Relaxed structures: Pm-3m MgAu(110) on Pm-3m ZrRh3(110)

3 cells of MgAu(110) on 2 of ZrRh3(110), with [1-11] along [1-10]; the film is strained by −1.6% and −1.6% in the plane and +1.4% along its normal. The learned potential PET-MAD placed the film on the substrate, for up to three pairs of terminations. DFT then relaxed up to 6 Å on each side of the interface, with the rest of the substrate held and the rest of the film rigid, and the same atoms of each slab alone.

The interface (15 Au, 15 Mg, 30 Rh and 10 Zr atoms), relaxed in r2SCAN+rVV10:
70
Lattice="0 5.5464 0 -7.8438 0 0 0 0 38.4" pbc="T T F"
Rh -7.843 5.54 7.341
Rh -3.921 5.54 7.341
Zr -7.842 2.772 7.413
Zr -3.92 2.772 7.413
Rh -5.882 1.383 8.586
Rh -1.96 1.383 8.586
Rh -5.883 4.156 8.587
Rh -1.961 4.156 8.587
Zr -3.923 0.001 10.022
Zr -0.001 0.001 10.022
Rh -3.922 2.772 9.998
Rh 0 2.772 9.998
Rh -5.883 1.387 11.396
Rh -1.961 1.387 11.396
Rh -5.883 4.156 11.397
Rh -1.961 4.156 11.397
Rh -3.922 0 12.775
Rh 0 0 12.775
Zr -3.922 2.773 12.775
Zr 0 2.773 12.775
Rh -5.883 1.387 14.162
Rh -1.961 1.387 14.162
Rh -5.883 4.16 14.162
Rh -1.961 4.16 14.162
Zr -7.841 0.005 15.549
Zr -3.927 0.006 15.54
Rh -3.918 2.777 15.533
Rh -0.002 2.778 15.557
Rh -5.897 1.404 16.914
Rh -1.946 1.411 16.918
Rh -5.899 4.142 16.905
Rh -1.95 4.164 16.905
Rh -3.945 0.007 18.284
Zr -3.874 2.788 18.279
Rh -0.002 0.019 18.372
Zr -0.049 2.78 18.396
Rh -2.002 1.22 19.64
Rh -5.83 1.52 19.604
Rh -1.992 4.154 19.636
Rh -5.866 4.256 19.565
Mg -4.25 0.082 21.167
Mg -7.332 0.267 21.199
Au -4.042 2.839 21.272
Mg -1.508 2.529 21.803
Au -6.813 3.106 21.782
Au -1.813 5.263 22.075
Au -5.503 5.226 23.831
Au -0.183 1.424 23.951
Mg -5.472 2.427 23.984
Au -2.995 3.541 24
Mg -0.242 4.225 24.083
Mg -2.933 0.802 24.161
Mg -6.801 0.681 26.38
Au -4.187 1.605 26.38
Mg -1.572 2.53 26.38
Au -6.801 3.454 26.38
Mg -4.187 4.378 26.38
Au -1.572 5.303 26.38
Mg -2.882 0.679 28.697
Au -0.268 1.605 28.705
Mg -5.497 2.528 28.697
Au -2.883 3.454 28.705
Mg -0.268 4.377 28.697
Au -5.497 5.302 28.705
Au -4.19 1.599 30.92
Au -6.805 3.447 30.92
Au -1.576 5.296 30.92
Mg -6.806 0.676 31.107
Mg -1.576 2.525 31.107
Mg -4.191 4.373 31.107

The strained slab of Pm-3m MgAu(110) alone (15 Au and 15 Mg atoms), relaxed in r2SCAN+rVV10:
30
Lattice="0 5.5464 0 -7.8438 0 0 0 0 23.04" pbc="T T F"
Mg -6.782 0.795 6.789
Mg -1.555 2.639 6.786
Mg -4.17 4.485 6.79
Au -4.165 1.709 6.991
Au -6.787 3.567 6.99
Au -1.552 5.411 6.986
Mg -2.86 0.789 9.217
Au -0.25 1.723 9.191
Mg -5.475 2.641 9.216
Au -2.86 3.563 9.188
Mg -0.246 4.494 9.218
Au -5.476 5.415 9.191
Mg -6.782 0.791 11.528
Au -4.168 1.716 11.528
Mg -1.553 2.64 11.528
Au -6.782 3.565 11.528
Mg -4.168 4.489 11.528
Au -1.553 5.413 11.528
Mg -2.863 0.79 13.844
Mg -5.477 2.638 13.844
Mg -0.248 4.487 13.844
Au -0.249 1.715 13.852
Au -2.863 3.564 13.852
Au -5.478 5.413 13.852
Au -4.171 1.709 16.068
Au -6.785 3.558 16.068
Au -1.556 5.407 16.068
Mg -6.786 0.786 16.254
Mg -1.557 2.635 16.254
Mg -4.172 4.484 16.254

The interface (15 Au, 15 Mg, 30 Rh and 10 Zr atoms), relaxed in r2SCAN+rVV10:
70
Lattice="0 5.5464 0 -7.8438 0 0 0 0 38.4" pbc="T T F"
Rh -5.883 1.417 7.257
Rh -1.961 1.417 7.257
Rh -5.88 4.128 7.256
Rh -1.958 4.128 7.256
Zr -3.922 0.002 8.477
Zr 0 0.002 8.477
Rh -3.921 2.775 8.514
Rh 0.001 2.775 8.514
Rh -5.882 1.377 9.891
Rh -1.96 1.377 9.891
Rh -5.883 4.171 9.892
Rh -1.961 4.171 9.892
Rh -3.922 0.001 11.272
Rh 0 0.001 11.272
Zr -3.923 2.776 11.267
Zr -0.001 2.776 11.267
Rh -5.883 1.387 12.644
Rh -1.961 1.387 12.644
Rh -5.883 4.16 12.644
Rh -1.961 4.16 12.644
Zr -3.922 0 14.031
Zr 0 0 14.031
Rh -3.922 2.773 14.031
Rh 0 2.773 14.031
Rh -5.875 1.392 15.405
Rh -1.965 1.394 15.407
Rh -5.878 4.162 15.419
Rh -1.965 4.159 15.418
Rh -7.836 0.01 16.744
Rh -3.927 0.023 16.791
Zr -7.826 2.774 16.777
Zr -3.936 2.788 16.775
Rh -5.859 1.414 18.244
Rh -1.981 1.428 18.214
Rh -1.984 4.154 18.217
Rh -5.852 4.157 18.27
Zr -0.033 0.062 19.281
Zr -3.877 5.501 19.434
Rh -0.036 2.835 19.545
Rh -3.87 2.726 19.663
Mg -6.092 1.774 21.09
Au -6.171 4.442 21.238
Mg -1.587 1.763 21.351
Au -1.509 4.47 21.431
Mg -3.862 3.504 22.12
Au -3.877 0.728 22.168
Au -7.601 0.627 23.149
Mg -7.748 3.375 23.754
Mg -2.311 5.304 24.139
Mg -5.266 1.702 24.234
Au -2.478 2.496 24.179
Au -5.233 4.498 24.19
Au -3.851 0.726 26.452
Mg -1.237 1.65 26.452
Au -6.466 2.574 26.452
Mg -3.851 3.499 26.452
Au -1.237 4.423 26.452
Mg -6.466 5.348 26.452
Au -7.777 0.725 28.776
Mg -5.161 1.648 28.768
Au -2.547 2.574 28.776
Mg -7.776 3.497 28.768
Au -5.162 4.423 28.776
Mg -2.547 5.346 28.768
Au -3.855 0.719 30.991
Au -6.469 2.568 30.991
Au -1.24 4.417 30.991
Mg -1.241 1.645 31.178
Mg -3.856 3.494 31.178
Mg -6.47 5.343 31.178
